Relaxed point defects in SrO2Tl2 (R-3m)

Each is one defect in a periodic cell, named by the atoms that it adds and removes. Nearby atoms may have rearranged, and its site needn't be the most stable one. Unless it was free, the lattice is the bulk crystal's, which may come from another functional.

O in place of one Sr atom (O21Sr9Tl20, charge +1, atomic moments summing to 0.8 μB), loosely relaxed in r2SCAN+rVV10:
50
Lattice="8.993 -3.1153 0 -3.5972 2.0768 -9.1452 0 12.461 0" pbc="T T T"
Sr -0.089 2.046 -9.072
Sr -1.788 11.456 -9.116
O 5.399 0.275 -8.711
O -1.803 7.212 -7.75
O 1.861 7.238 -7.76
O 1.892 0.949 -7.707
O -0.035 4.099 -7.735
O 3.613 4.075 -7.743
O 5.43 7.297 -7.74
O 0.047 10.386 -7.747
O 3.422 10.305 -7.531
O 5.279 0.953 -7.445
O -1.471 13.296 -7.387
Tl 3.598 6.249 -6.256
Tl 3.552 -0.244 -6.208
Tl 1.874 3.049 -6.217
Tl 5.412 3.255 -6.164
Tl -0.029 6.147 -6.228
Tl 1.769 9.199 -6.159
Tl -1.749 9.349 -6.226
Tl 5.451 9.332 -6.198
Tl 0.222 12.295 -6.161
Tl -1.677 2.951 -6.098
Tl 3.665 2.165 -3.088
Tl 7.128 8.315 -3.064
Tl -0.053 2.072 -2.985
Tl 7.215 2.084 -2.953
Tl 0.015 8.226 -3.019
Tl 3.558 8.264 -2.963
Tl 5.084 -0.895 -2.912
Tl 1.826 5.182 -2.94
Tl 5.427 5.187 -2.918
Tl 1.637 11.505 -2.724
O 6.769 -1.907 -1.88
O 2.014 1.039 -1.716
O 0.084 10.29 -1.623
O 3.518 10.453 -1.501
O 5.347 0.943 -1.449
O -0.003 4.147 -1.444
O 3.595 4.128 -1.41
O 7.179 4.166 -1.408
O 1.837 7.281 -1.407
O 5.426 7.256 -1.444
Sr 7.219 -0.108 -0.075
Sr 1.782 3.012 -0.089
Sr 5.491 9.319 -0.055
Sr 5.415 3.084 -0.016
Sr 0.005 6.218 -0.021
Sr 3.625 6.201 -0.001
Sr 7.269 6.303 -0.025

O in place of one Sr atom (O21Sr9Tl20, charge -1, atomic moments summing to 0.9 μB), loosely relaxed in r2SCAN+rVV10:
50
Lattice="8.993 -3.1153 0 -3.5972 2.0768 -9.1452 0 12.461 0" pbc="T T T"
Sr -3.592 8.234 -9.132
O 5.399 0.325 -8.08
O 1.814 1.002 -7.793
O -0.043 4.068 -7.778
O 1.812 7.222 -7.757
O 0.031 10.365 -7.756
O 3.55 4.181 -7.712
O 5.405 7.247 -7.738
O -1.743 7.304 -7.725
O 5.428 1.741 -7.558
O 3.421 10.196 -7.53
O -1.575 13.29 -7.527
Tl 3.653 -0.136 -6.274
Tl -1.829 2.956 -6.268
Tl 1.827 3.035 -6.27
Tl 5.419 9.346 -6.255
Tl -0.089 6.123 -6.246
Tl 3.539 6.261 -6.236
Tl 1.75 9.236 -6.196
Tl -1.733 9.382 -6.239
Tl 0.144 12.379 -6.203
Tl 5.385 3.441 -5.984
Tl 5.266 -1.052 -2.966
Tl -0.022 1.983 -2.995
Tl 7.194 2.025 -2.961
Tl 3.658 2.09 -3.042
Tl 1.81 5.142 -2.97
Tl -0.007 8.176 -2.994
Tl 3.6 8.267 -2.956
Tl 7.243 8.304 -2.968
Tl 5.422 5.2 -2.903
Tl 1.744 11.389 -2.915
O 6.984 -2.009 -1.704
O 1.973 1.046 -1.722
O 0.026 10.189 -1.631
O -0.004 4.117 -1.484
O 5.387 0.967 -1.448
O 3.586 4.133 -1.429
O 7.177 4.103 -1.401
O 1.804 7.218 -1.431
O 5.431 7.255 -1.43
O 3.59 10.321 -1.432
Sr 7.23 -0.127 -0.055
Sr 1.755 2.961 -0.096
Sr 3.491 -0.06 -0.029
Sr 5.376 3.049 -0.022
Sr 3.612 6.208 -0.019
Sr 7.259 6.261 -0.034
Sr 5.518 9.307 -0.025
Sr 1.772 9.359 -0.027

O in place of one Sr atom (O21Sr9Tl20, charge -3, atomic moments summing to 0.8 μB), loosely relaxed in r2SCAN+rVV10:
50
Lattice="8.993 -3.1153 0 -3.5972 2.0768 -9.1452 0 12.461 0" pbc="T T T"
Sr 5.375 5.189 -9.139
Sr 0.05 8.355 -9.133
Sr -1.859 11.519 -9.069
O 3.856 10.985 -8.919
Sr 3.664 8.528 -8.816
O 1.702 1.154 -7.945
O 3.588 4.01 -7.871
O -0.046 4.172 -7.818
O -1.748 7.28 -7.801
O 0.042 10.467 -7.822
O 5.48 1.252 -7.683
O 1.74 7.232 -7.69
O 5.525 7.159 -7.688
O -1.606 13.454 -7.544
Tl 3.884 -0.544 -6.803
Tl 1.873 3.06 -6.372
O 3.751 9.137 -6.432
Tl -1.829 3.113 -6.309
Tl -0.04 6.153 -6.262
Tl 0.241 12.489 -6.252
Tl 5.349 3.144 -6.25
Tl -1.772 9.249 -6.212
Tl 3.63 6.549 -6.12
Tl 1.532 9.256 -5.909
Tl 5.909 9.148 -5.711
Tl 5.108 -0.763 -3.228
Tl 0.023 2.198 -3.153
Tl 3.629 2.24 -3.062
Tl 1.834 5.264 -2.954
Tl 1.715 11.504 -3.024
Tl 7.142 2.128 -2.937
Tl 5.507 5.337 -2.873
Tl -0.054 8.18 -2.933
Tl 3.537 8.361 -2.939
Tl 7.558 8.601 -2.072
O 6.834 -1.676 -2.002
O 1.894 1.216 -1.729
O 5.344 1.107 -1.486
O 0 4.205 -1.506
O 0.046 10.049 -1.533
O 3.415 10.474 -1.529
O 3.616 4.229 -1.44
O 1.829 7.277 -1.39
O 5.418 7.343 -1.428
O 7.175 4.216 -1.33
Sr 5.208 9.513 -0.174
Sr 7.239 -0.133 -0.111
Sr 3.42 0.082 -0.109
Sr 1.758 3.109 -0.101
Sr 5.412 3.133 -0.006

O in place of one Tl atom (O21Sr10Tl19, charge +1, atomic moments summing to 1.7 μB), loosely relaxed in r2SCAN+rVV10:
50
Lattice="8.993 -3.1153 0 -3.5972 2.0768 -9.1452 0 12.461 0" pbc="T T T"
Sr 5.344 5.175 -9.143
Sr 1.759 5.273 -9.078
Sr 3.559 8.339 -9.141
Sr -1.881 11.374 -9.072
Sr -3.495 14.481 -9.1
O 5.373 1.033 -7.759
O 1.831 1.036 -7.728
O -0.039 4.103 -7.724
O 3.552 4.14 -7.709
O -1.824 7.275 -7.727
O 1.761 7.344 -7.669
O 0.005 10.382 -7.717
O 3.594 10.419 -7.727
O -1.74 13.504 -7.69
O 5.32 7.247 -7.637
Tl 3.613 0.003 -6.225
Tl -1.786 3.118 -6.219
Tl 1.775 3.098 -6.225
Tl 5.363 3.091 -6.229
Tl -0.043 6.241 -6.175
Tl 3.554 6.24 -6.167
Tl -1.804 9.31 -6.186
Tl 1.782 9.394 -6.209
Tl 0.031 12.465 -6.207
Tl 5.373 9.375 -6.127
Tl 0.045 2.092 -3.074
Tl 1.757 5.217 -2.962
Tl 5.35 5.179 -2.971
Tl 7.22 8.193 -3.046
Tl 1.817 11.382 -2.953
Tl 3.644 2.041 -2.918
Tl 7.086 2.013 -2.913
Tl -0.023 8.282 -2.935
Tl 3.57 8.399 -2.918
O 6.247 -1.509 -1.846
O 1.833 1.037 -1.465
O -0.03 4.157 -1.469
O 3.563 4.17 -1.453
O 5.369 7.284 -1.475
O 7.415 -2.257 -1.394
O 5.352 1.294 -1.406
O 7.161 4.172 -1.424
O 1.741 7.258 -1.422
O 3.349 10.26 -1.395
O -0.034 10.356 -1.417
Sr 3.677 -0.052 -0.151
Sr 7.142 0.024 -0.093
Sr 5.355 9.388 -0.094
Sr 1.778 3.111 -0.026
Sr 3.56 6.251 -0.023

O in place of one Tl atom (O21Sr10Tl19, charge -1), relaxed in r2SCAN+rVV10:
50
Lattice="8.993 -3.1153 0 -3.5972 2.0768 -9.1452 0 12.461 0" pbc="T T T"
Sr -3.488 2.032 -9.08
Sr 1.758 5.273 -9.123
Sr 3.562 8.355 -9.141
Sr -1.868 11.382 -9.097
O 1.823 1.039 -7.798
O 5.378 1.06 -7.782
O -0.041 4.134 -7.752
O 3.551 4.122 -7.774
O -1.824 7.293 -7.754
O 1.758 7.343 -7.695
O 5.317 7.252 -7.665
O 0.007 10.408 -7.744
O 3.604 10.42 -7.734
O -1.732 13.495 -7.701
Tl 3.597 0.026 -6.26
Tl 1.79 3.093 -6.287
Tl 5.338 3.082 -6.273
Tl 0.036 12.476 -6.25
Tl -1.775 3.125 -6.216
Tl -0.038 6.238 -6.213
Tl 3.553 6.227 -6.194
Tl -1.816 9.324 -6.209
Tl 1.781 9.409 -6.222
Tl 5.374 9.374 -6.16
Tl 0.05 2.088 -3.055
Tl 3.637 2.064 -2.968
Tl 7.079 2.053 -2.979
Tl 1.766 5.24 -2.963
Tl 5.357 5.216 -2.953
Tl 7.186 8.291 -3.028
Tl 3.577 8.457 -2.954
Tl -0.034 8.319 -2.917
Tl 1.822 11.393 -2.935
O 6.291 -1.617 -1.971
O -0.015 4.163 -1.481
O 5.38 7.286 -1.465
O 1.821 1.051 -1.447
O 5.347 1.302 -1.431
O 3.566 4.227 -1.439
O 7.164 4.214 -1.413
O 1.733 7.264 -1.418
O 3.352 10.299 -1.385
O -0.031 10.355 -1.406
O 7.493 -2.246 -1.345
Sr 3.669 -0.026 -0.177
Sr 7.119 -0.012 -0.207
Sr 5.376 9.409 -0.153
Sr 1.781 3.123 -0.048
Sr 8.932 3.105 -0.023
Sr 3.568 6.277 -0.026

O in place of one Tl atom (O21Sr10Tl19, charge -3), loosely relaxed in r2SCAN+rVV10:
50
Lattice="8.993 -3.1153 0 -3.5972 2.0768 -9.1452 0 12.461 0" pbc="T T T"
Sr 0.003 8.332 -9.124
Sr 1.792 11.481 -9.117
Sr 3.628 8.343 -9.036
Sr -1.848 11.399 -8.98
Sr 5.424 -1.036 -8.877
O 1.676 1.144 -7.862
O 0.127 4.269 -7.892
O 3.605 4.116 -7.795
O 5.35 7.022 -7.792
O -1.796 7.236 -7.767
O 5.383 1.138 -7.709
O 1.81 7.308 -7.71
O 0.013 10.362 -7.677
O 3.537 10.386 -7.622
O -1.708 13.501 -7.625
Tl 5.356 3.04 -6.277
Tl 1.76 3.096 -6.323
Tl 0.012 6.155 -6.255
Tl 3.65 6.199 -6.232
Tl -1.844 9.296 -6.202
Tl 1.827 9.379 -6.182
Tl 0.051 12.539 -6.227
Tl 3.584 -0.005 -5.859
Tl -1.729 3.099 -5.853
Tl 5.455 9.334 -5.758
O 5.43 -1.028 -5.006
Tl 7.1 1.985 -2.979
Tl 1.806 5.187 -2.958
Tl -0.078 1.957 -2.867
Tl 3.644 2.033 -2.94
Tl 5.412 5.285 -2.92
Tl 0.003 8.357 -2.874
Tl 3.595 8.447 -2.847
Tl 7.24 8.396 -2.797
Tl 1.826 11.371 -2.828
O -0.02 4.082 -1.48
O 1.761 1.018 -1.398
O 5.403 1.199 -1.441
O 3.59 4.226 -1.442
O 7.229 4.251 -1.449
O 1.793 7.266 -1.392
O 5.413 7.292 -1.351
O 7.341 -2.211 -1.269
O 3.437 10.295 -1.304
O 0.013 10.395 -1.278
Sr 7.138 -0.052 -0.071
Sr 3.589 0.034 -0.078
Sr -0.008 6.149 -0.08
Sr 1.807 3.088 -0.003
Sr 5.45 3.202 -0.05

O in place of one Tl atom (O21Sr10Tl19, charge +2, atomic moments summing to 0.9 μB), loosely relaxed in r2SCAN+rVV10:
50
Lattice="8.993 -3.1153 0 -3.5972 2.0768 -9.1452 0 12.461 0" pbc="T T T"
Sr 5.343 5.182 -9.141
Sr 1.743 5.287 -9.071
Sr -1.884 11.377 -9.051
Sr -3.496 14.486 -9.114
O 1.856 1.041 -7.69
O 5.392 1.013 -7.734
O -0.044 4.074 -7.732
O 3.543 4.151 -7.7
O -1.828 7.277 -7.738
O 1.766 7.366 -7.666
O 0.009 10.375 -7.714
O 3.595 10.418 -7.711
O -1.73 13.531 -7.678
O 5.303 7.246 -7.638
Tl -1.759 3.124 -6.259
Tl 3.64 0.007 -6.25
Tl 1.785 3.112 -6.234
Tl 5.369 3.114 -6.208
Tl -0.049 6.261 -6.157
Tl 3.559 6.263 -6.157
Tl -1.811 9.309 -6.201
Tl 1.771 9.391 -6.229
Tl 0.03 12.469 -6.202
Tl 5.368 9.372 -6.085
Tl 0.007 2.07 -3.08
Tl 5.336 5.171 -2.984
Tl 7.226 8.212 -3.022
Tl -0.029 8.272 -2.956
Tl 3.641 2.038 -2.939
Tl 7.065 1.986 -2.862
Tl 1.743 5.207 -2.945
Tl 3.591 8.416 -2.903
Tl 1.826 11.363 -2.942
O 6.246 -1.492 -1.804
O 1.854 1.004 -1.483
O -0.059 4.174 -1.484
O 3.546 4.165 -1.468
O 5.36 7.297 -1.489
O 7.403 -2.261 -1.38
O 5.361 1.313 -1.434
O 7.15 4.135 -1.447
O 1.746 7.266 -1.441
O 3.33 10.243 -1.424
O -0.024 10.359 -1.432
Sr 3.709 -0.069 -0.157
Sr 7.162 0.01 -0.068
Sr 5.371 9.395 -0.086
Sr 1.773 3.103 -0.043
Sr 3.559 6.247 -0.032
Sr 7.152 6.259 -0.021

O in place of one Tl atom (O21Sr10Tl19, charge -2, atomic moments summing to 0.8 μB), loosely relaxed in r2SCAN+rVV10:
50
Lattice="8.993 -3.1153 0 -3.5972 2.0768 -9.1452 0 12.461 0" pbc="T T T"
Sr 1.808 5.246 -9.127
Sr -0.017 8.33 -9.112
Sr 1.798 11.468 -9.135
Sr 5.415 -1.058 -8.996
Sr 3.608 8.329 -9.023
Sr -1.854 11.39 -8.991
O 1.701 1.123 -7.834
O 3.587 4.097 -7.752
O 0.016 4.181 -7.788
O 5.438 1.074 -7.687
O 5.351 7.064 -7.733
O -1.804 7.228 -7.739
O 1.78 7.299 -7.668
O 0.016 10.379 -7.671
O 3.576 10.406 -7.613
O -1.72 13.544 -7.629
Tl 1.824 3.048 -6.265
Tl -1.692 3.146 -6.251
Tl 5.383 3.073 -6.241
Tl -0.008 6.241 -6.19
Tl 3.644 6.214 -6.186
Tl -1.845 9.324 -6.184
Tl 1.824 9.393 -6.157
Tl 0.084 12.513 -6.21
Tl 3.668 -0.012 -5.954
Tl 5.474 9.455 -5.814
O 5.715 -0.804 -5.045
Tl 7.064 1.921 -2.99
Tl -0.125 1.98 -2.926
Tl 3.633 2.028 -2.936
Tl 1.786 5.189 -2.933
Tl 5.408 5.239 -2.882
Tl 1.817 11.355 -2.857
Tl -0.038 8.331 -2.846
Tl 3.582 8.412 -2.847
Tl 7.207 8.373 -2.818
O -0.038 4.094 -1.459
O 1.772 1.014 -1.419
O 5.397 1.196 -1.4
O 3.585 4.203 -1.402
O 7.18 4.215 -1.385
O 1.774 7.265 -1.376
O 7.32 -2.193 -1.308
O 5.402 7.279 -1.341
O 3.433 10.277 -1.313
O -0.005 10.368 -1.294
Sr 7.147 -0.057 -0.063
Sr 3.611 -0.012 -0.124
Sr 8.964 3.049 -0.043
Sr 1.785 3.102 -0.047

Sr in place of one O atom (O19Sr11Tl20, charge +2), loosely relaxed in r2SCAN+rVV10:
50
Lattice="8.993 -3.1153 0 -3.5972 2.0768 -9.1452 0 12.461 0" pbc="T T T"
Sr 5.234 11.463 -9.082
O -0.109 4.223 -7.887
O 3.589 4.29 -7.775
O -1.919 7.267 -7.837
O 1.708 7.316 -7.799
O 5.288 7.37 -7.753
O -0.158 10.262 -7.847
O -1.841 13.47 -7.776
O 3.357 10.511 -7.715
O 4.911 1.03 -7.61
Tl 5.432 3.341 -6.308
Tl -0.065 6.147 -6.291
Tl 3.565 6.486 -6.256
Tl 1.64 9.226 -6.293
Sr 3.268 -0.123 -6.151
Tl -0.249 2.476 -6.249
Tl -1.946 9.276 -6.238
Tl 5.435 9.438 -6.245
Tl -0.271 11.979 -6.131
Tl 2.43 3.56 -5.77
Tl 6.249 0.447 -5.469
Tl 3.43 8.301 -3.076
Tl -0.131 8.363 -3.055
Tl 1.623 5.218 -2.977
Tl 5.259 5.209 -3.034
Tl 7.067 8.339 -2.984
Tl 1.606 11.443 -2.963
Tl 5.254 -1.109 -2.867
Tl -0.172 2.075 -2.889
Tl 3.482 2.096 -2.937
Tl 7.106 2.184 -2.911
O 5.268 1.056 -1.464
O 3.415 4.058 -1.514
O 7.085 4.212 -1.498
O 5.265 7.241 -1.511
O 1.69 7.31 -1.543
O 3.472 10.422 -1.458
O -0.084 10.484 -1.483
O 1.595 1.041 -1.43
O -0.168 4.199 -1.423
O 6.98 -2.011 -1.326
Sr 3.375 0.07 -0.205
Sr 7.084 0.13 -0.053
Sr 8.907 3.218 -0.079
Sr 3.46 6.172 -0.124
Sr 7.095 6.294 -0.072
Sr 5.198 9.215 -0.145
Sr 1.683 9.365 -0.077
Sr 1.621 3.096 -0.001
Sr 5.293 3.153 -0.034

Sr in place of one O atom (O19Sr11Tl20, charge +3, atomic moments summing to 0.5 μB), loosely relaxed in r2SCAN+rVV10:
50
Lattice="8.993 -3.1153 0 -3.5972 2.0768 -9.1452 0 12.461 0" pbc="T T T"
Sr 5.229 -0.986 -9.086
O -0.136 4.192 -7.867
O -0.151 10.266 -7.854
O 3.58 4.272 -7.754
O -1.921 7.277 -7.809
O 1.701 7.309 -7.787
O 5.291 7.373 -7.758
O -1.819 13.459 -7.775
O 3.373 10.497 -7.717
O 4.88 1.003 -7.513
Tl -0.225 2.384 -6.306
Tl 5.378 3.36 -6.305
Tl -0.081 6.145 -6.287
Tl 3.582 6.503 -6.257
Tl -1.941 9.242 -6.252
Tl 1.643 9.193 -6.297
Tl 5.434 9.41 -6.27
Sr 3.298 -0.216 -6.076
Tl -0.245 11.883 -6.106
Tl 2.387 3.639 -5.72
Tl 6.364 0.558 -5.505
Tl 3.435 8.307 -3.09
Tl -0.129 8.359 -3.067
Tl 1.62 5.241 -2.955
Tl 5.271 5.214 -3.035
Tl 7.058 8.348 -3.005
Tl 1.582 11.45 -2.975
Tl 5.258 -1.063 -2.89
Tl -0.188 2.112 -2.903
Tl 3.488 2.124 -2.943
Tl 7.105 2.198 -2.877
O 1.564 1.079 -1.46
O 3.411 4.051 -1.507
O 7.076 4.205 -1.488
O 1.685 7.292 -1.543
O 5.279 7.255 -1.527
O 3.495 10.433 -1.488
O -0.091 10.506 -1.494
O 6.972 -1.996 -1.37
O 5.272 1.046 -1.444
O -0.175 4.194 -1.398
Sr 3.344 0.079 -0.257
Sr 5.211 9.225 -0.157
Sr 8.896 3.219 -0.072
Sr 3.47 6.176 -0.133
Sr 7.09 6.286 -0.089
Sr 1.692 9.363 -0.1
Sr 7.083 0.109 -0.028
Sr 1.621 3.111 -0.001
Sr 5.288 3.146 -0.018

Sr in place of one O atom (O19Sr11Tl20, charge +1, atomic moments summing to 0.5 μB), relaxed in r2SCAN+rVV10:
50
Lattice="8.993 -3.1153 0 -3.5972 2.0768 -9.1452 0 12.461 0" pbc="T T T"
Sr 1.63 5.182 -9.079
Sr 5.182 5.24 -9.113
O -2.07 13.52 -7.862
O 5.102 0.986 -7.773
O -0.26 4.147 -7.809
O 3.466 4.138 -7.804
O -1.979 7.205 -7.79
O 1.594 7.344 -7.785
O 5.257 7.359 -7.779
O -0.279 10.313 -7.824
O 3.342 10.591 -7.708
Tl 1.226 2.212 -6.286
Tl 5.58 2.917 -6.279
Tl -1.761 3.024 -6.21
Tl -0.045 6.136 -6.237
Tl -2.017 9.241 -6.235
Tl 1.523 9.423 -6.246
Tl 5.433 9.365 -6.233
Tl -0.383 12.156 -6.18
Sr 3.803 -0.149 -6.091
Tl 3.486 6.987 -6.099
Tl 3.043 4.197 -5.427
Tl -0.254 2.132 -3.005
Tl 5.201 5.225 -2.958
Tl -0.255 8.317 -3.016
Tl 6.91 8.328 -3.03
Tl 3.352 8.351 -2.959
Tl 1.545 11.452 -3.027
Tl 5.177 -1.002 -2.918
Tl 3.426 2.087 -2.928
Tl 6.948 2.134 -2.93
Tl 1.444 5.276 -2.918
O -0.199 10.437 -1.555
O 6.836 -2.019 -1.453
O 1.553 1.041 -1.506
O 3.403 4.073 -1.505
O 1.584 7.292 -1.465
O 5.178 1.013 -1.377
O -0.246 4.162 -1.427
O 6.995 4.188 -1.416
O 5.172 7.307 -1.419
O 3.394 10.439 -1.448
Sr 3.267 0.048 -0.123
Sr 1.584 3.103 -0.079
Sr 3.374 6.18 -0.075
Sr 5.122 9.294 -0.063
Sr 1.579 9.363 -0.104
Sr 8.723 9.373 -0.121
Sr 7.035 0.073 -0.038
Sr 6.995 6.29 -0.049

Sr in place of one Tl atom (O20Sr11Tl19, charge +1), loosely relaxed in r2SCAN+rVV10:
50
Lattice="8.993 -3.1153 0 -3.5972 2.0768 -9.1452 0 12.461 0" pbc="T T T"
Sr -0.01 2.08 -9.115
Sr 3.616 2.095 -9.112
Sr -1.803 5.194 -9.126
Sr 1.793 5.16 -9.144
Sr -3.58 8.331 -9.121
Sr 0.006 8.296 -9.136
Sr 1.804 11.4 -9.133
O -1.81 13.507 -7.752
O 1.842 1.009 -7.686
O 5.39 1.017 -7.722
O -0.029 4.117 -7.683
O 3.601 4.164 -7.711
O 1.81 7.242 -7.728
O -1.791 7.272 -7.707
O 5.421 7.335 -7.711
O 0.002 10.396 -7.733
O 3.612 10.386 -7.74
Tl 3.612 -0.02 -6.215
Tl -1.81 3.104 -6.226
Tl 1.815 3.109 -6.163
Tl 5.411 3.128 -6.181
Tl 0.004 6.228 -6.181
Tl 3.601 6.237 -6.188
Tl 1.807 9.327 -6.204
Tl -1.785 9.359 -6.197
Tl 5.41 9.353 -6.239
Tl 0.01 12.444 -6.183
Sr 5.392 -1.035 -2.96
Tl 1.795 5.199 -2.951
Tl 5.392 5.181 -2.952
Tl 0.001 8.298 -2.965
Tl 3.588 8.262 -2.954
Tl 7.182 8.26 -2.959
Tl 1.757 11.441 -2.967
Tl 0.036 2.116 -2.941
Tl 3.574 2.125 -2.937
Tl 7.222 2.118 -2.926
O 7.11 -2.02 -1.51
O 5.387 0.934 -1.488
O -0.002 10.402 -1.46
O 3.679 10.449 -1.504
O 1.787 1.051 -1.434
O 3.596 4.131 -1.419
O 7.192 4.129 -1.418
O 0.008 4.176 -1.406
O 1.816 7.276 -1.434
O 5.391 7.26 -1.428
Sr 8.972 -3.099 -0.043
Sr 7.197 6.223 -0.013
Sr 1.818 9.362 -0.041

Tl in place of one O atom (O19Sr10Tl21, charge +1, atomic moments summing to 1 μB), loosely relaxed in r2SCAN+rVV10:
50
Lattice="8.993 -3.1153 0 -3.5972 2.0768 -9.1452 0 12.461 0" pbc="T T T"
Sr 3.649 2.111 -9.118
O 5.444 1.017 -7.756
O -0.028 4.207 -7.811
O 3.653 4.214 -7.802
O -1.845 7.282 -7.828
O 1.78 7.314 -7.768
O 5.414 7.256 -7.841
O -0.054 10.31 -7.803
O 3.624 10.305 -7.794
O -1.805 13.458 -7.784
Tl 5.352 3.099 -6.255
Tl -1.893 9.211 -6.265
Tl 1.787 9.354 -6.257
Tl -1.626 3.097 -6.225
Tl -0.076 6.412 -6.211
Tl 3.629 6.397 -6.218
Tl 5.377 9.176 -6.24
Tl -0.471 12.077 -6.214
Tl 4.174 -0.404 -6.148
Tl 1.805 3.921 -6.149
Tl 1.842 1.158 -5.372
Tl -0.017 8.318 -3.061
Tl 7.17 2.067 -3.016
Tl 1.784 5.204 -2.978
Tl 5.377 5.202 -3.037
Tl 3.607 8.33 -3.027
Tl 7.192 8.324 -2.977
Tl 1.835 11.321 -2.954
Tl 5.42 -1.05 -2.895
Tl -0.066 2.075 -2.883
Tl 3.687 2.09 -2.887
O 3.589 4.144 -1.488
O 7.167 4.146 -1.54
O 1.803 7.284 -1.534
O 5.386 7.291 -1.474
O -0.028 10.392 -1.493
O 1.845 1.013 -1.445
O -0.059 4.119 -1.449
O 7.152 -2.06 -1.319
O 5.414 0.987 -1.346
O 3.683 10.408 -1.349
Sr 5.405 3.146 -0.053
Sr 3.578 6.215 -0.091
Sr 7.188 6.198 -0.095
Sr -0.006 6.255 -0.111
Sr 1.793 9.33 -0.119
Sr 0.013 12.437 -0.052
Sr 3.551 0.035 -0.011
Sr 1.793 3.125 -0.044
Sr 5.398 9.24 -0.02

Tl in place of one O atom (O19Sr10Tl21, charge +3), relaxed in r2SCAN+rVV10:
50
Lattice="8.993 -3.1153 0 -3.5972 2.0768 -9.1452 0 12.461 0" pbc="T T T"
Sr -1.79 5.199 -9.14
O 5.392 1.026 -7.765
O 0.041 4.15 -7.77
O 3.589 4.181 -7.771
O -1.802 7.287 -7.764
O 1.808 7.308 -7.77
O 5.37 7.262 -7.78
O -0.005 10.387 -7.819
O 3.615 10.379 -7.816
O -1.787 13.456 -7.79
Tl 3.629 6.356 -6.253
Tl 5.311 9.218 -6.27
Tl 1.78 9.375 -6.267
Tl 4.193 -0.319 -6.177
Tl -1.607 3.097 -6.21
Tl 5.361 3.087 -6.217
Tl 1.83 3.77 -6.158
Tl -0.036 6.381 -6.231
Tl -1.874 9.203 -6.242
Tl -0.529 12.117 -6.226
Tl 1.806 1.016 -4.987
Tl 5.399 5.202 -3.053
Tl -0.011 8.283 -3.071
Tl 3.59 8.284 -3.054
Tl 5.408 -1.038 -2.968
Tl 7.179 2.104 -3.027
Tl 1.809 5.222 -3.007
Tl 7.187 8.303 -3.031
Tl 1.82 11.324 -2.871
Tl -0.08 2.133 -2.84
Tl 3.672 2.119 -2.843
O 3.593 4.107 -1.495
O 7.201 4.149 -1.531
O 1.798 7.242 -1.523
O 5.395 7.278 -1.5
O 0.048 10.4 -1.531
O 7.174 -2.01 -1.386
O 1.823 1.044 -1.427
O 5.363 1.027 -1.396
O -0.037 4.099 -1.441
O 3.598 10.421 -1.417
Sr 3.505 0.046 -0.072
Sr 5.418 3.168 -0.069
Sr -0.005 6.233 -0.08
Sr 3.599 6.221 -0.082
Sr 7.201 6.223 -0.114
Sr 5.396 9.235 -0.136
Sr 1.781 9.292 -0.103
Sr 0.016 12.446 -0.073
Sr 7.248 0.066 -0.046

Tl in place of one O atom (O19Sr10Tl21, charge -1, atomic moments summing to 1 μB), loosely relaxed in r2SCAN+rVV10:
50
Lattice="8.993 -3.1153 0 -3.5972 2.0768 -9.1452 0 12.461 0" pbc="T T T"
Sr 1.775 11.329 -9.113
Sr 5.398 11.405 -9.134
O 5.434 7.226 -7.896
O -1.866 7.26 -7.912
O 5.474 1.047 -7.779
O 3.672 4.225 -7.845
O -0.014 4.261 -7.839
O 1.768 7.315 -7.78
O -0.061 10.273 -7.783
O 3.574 10.294 -7.806
O -1.778 13.522 -7.791
Tl 1.853 1.107 -6.389
Tl 5.354 3.058 -6.304
Tl -1.903 9.184 -6.298
Tl 1.779 9.401 -6.255
Tl -1.573 3.039 -6.226
Tl -0.073 6.367 -6.243
Tl 3.56 6.426 -6.169
Tl 1.869 3.9 -6.078
Tl 5.352 9.045 -6.099
Tl 4.221 -0.496 -6.008
Tl -0.556 12.072 -6.039
Tl -0.015 2.026 -2.997
Tl 7.159 2.046 -3.026
Tl 3.61 2.06 -3.017
Tl 1.773 5.227 -2.978
Tl 5.363 5.2 -3.05
Tl -0.001 8.358 -3.042
Tl 3.578 8.375 -2.977
Tl 1.817 11.425 -2.997
Tl 7.168 8.323 -2.887
Tl 5.452 -1.057 -2.838
O 7.156 4.17 -1.566
O 1.823 1.007 -1.472
O -0.045 4.112 -1.511
O 3.6 4.147 -1.526
O 1.809 7.325 -1.507
O -0.01 10.398 -1.464
O 5.416 1.013 -1.379
O 5.372 7.278 -1.448
O 3.673 10.429 -1.354
O 7.154 -2.071 -1.288
Sr 1.796 3.117 -0.086
Sr 5.407 3.148 -0.065
Sr 3.573 6.214 -0.088
Sr 7.198 6.205 -0.058
Sr -0.01 6.261 -0.139
Sr 1.806 9.375 -0.05
Sr 3.563 0.064 -0.015
Sr 7.272 0.05 -0.001

Tl in place of one O atom (O19Sr10Tl21, charge -3), loosely relaxed in r2SCAN+rVV10:
50
Lattice="8.993 -3.1153 0 -3.5972 2.0768 -9.1452 0 12.461 0" pbc="T T T"
Sr 1.721 11.346 -9.058
O 5.529 1.078 -7.855
O 3.698 4.175 -7.89
O -0.032 4.281 -7.901
O -1.854 7.221 -7.929
O 5.408 7.191 -7.875
O -1.766 13.603 -7.894
O 1.751 7.299 -7.765
O -0.105 10.279 -7.763
O 3.5 10.303 -7.841
Tl 5.387 3.026 -6.358
Tl 1.884 1.077 -6.252
Tl -1.541 3.024 -6.266
Tl -0.08 6.334 -6.269
Tl -1.863 9.246 -6.261
Tl 1.791 9.444 -6.228
Tl 1.913 3.874 -6.091
Tl 3.557 6.453 -6.119
Tl -0.639 12.221 -6.066
Tl 4.259 -0.53 -6.01
Tl 5.329 9.03 -5.86
Tl 0.031 1.968 -3.135
Tl 3.641 2.056 -3.142
Tl 1.835 11.426 -3.055
Tl 7.159 2.01 -3.034
Tl 1.773 5.246 -2.976
Tl 5.361 5.216 -3.031
Tl -0.027 8.368 -3.004
Tl 3.546 8.386 -2.937
Tl 5.491 -1.078 -2.829
Tl 7.165 8.314 -2.84
O 1.846 1.002 -1.553
O -0.007 4.163 -1.554
O 3.611 4.222 -1.53
O 7.152 4.175 -1.543
O 1.793 7.334 -1.463
O 5.492 0.982 -1.367
O 5.352 7.272 -1.42
O -0.073 10.358 -1.417
O 7.074 -2.122 -1.252
O 3.664 10.413 -1.349
Sr 1.814 3.116 -0.172
Sr 5.418 3.128 -0.073
Sr 3.563 6.225 -0.054
Sr -0.005 6.253 -0.12
Sr 7.294 0.008 -0.008
Sr 3.599 0.068 -0.043
Sr 7.176 6.199 0
Sr 8.967 9.332 0
Sr 1.762 9.399 -0.012
